Relaxed structures from a DFT study of a free-standing (101) film of 7 cation layers cut from monoclinic (P21/c) HfO2; bare

They can include metastable forms, forms that only their symmetry keeps from distorting, and reference structures, such as a clean host or a free molecule. Many lattices were held, and may come from another functional. Learned potentials proposed many of the starting structures, and made any amorphous part.

A film (14 Hf and 28 O atoms), relaxed in r2SCAN+rVV10:
42
Lattice="5.1829 0 0 0 7.8778 0 0 0 25" pbc="T T F"
O 1.552 1.459 7.023
O 4.062 6.471 7.244
O 3.769 3.234 7.398
Hf 0.357 0.052 7.643
Hf 5.012 4.731 7.71
O 1.405 6.211 7.728
Hf 2.561 2.261 8.604
O 3.985 0.628 8.846
O 1.1 3.629 8.872
Hf 2.852 6.662 9.176
O 1.348 0.401 9.4
O 4.239 5.167 9.454
O 3.831 2.631 10.497
O 1.688 5.653 10.542
Hf 0.292 4.188 10.844
Hf 4.988 0.897 10.877
O 3.589 7.288 11.043
O 1.258 2.434 11.206
O 3.945 4.634 12.24
O 0.99 7.718 12.234
Hf 2.809 2.839 12.542
Hf 2.423 6.322 12.458
O 4.242 1.443 12.766
O 1.288 4.527 12.76
O 3.973 6.727 13.794
O 1.643 1.873 13.958
Hf 0.244 0.386 14.123
Hf 4.941 4.973 14.156
O 3.545 3.508 14.458
O 1.401 6.529 14.503
O 0.993 3.994 15.546
O 3.884 0.883 15.6
Hf 2.38 2.5 15.824
O 4.132 5.531 16.128
O 1.247 0.656 16.154
Hf 2.672 6.9 16.395
O 3.827 2.95 17.272
Hf 0.22 4.43 17.29
Hf 4.875 1.232 17.357
O 1.463 5.927 17.601
O 1.17 2.691 17.755
O 3.68 7.703 17.977
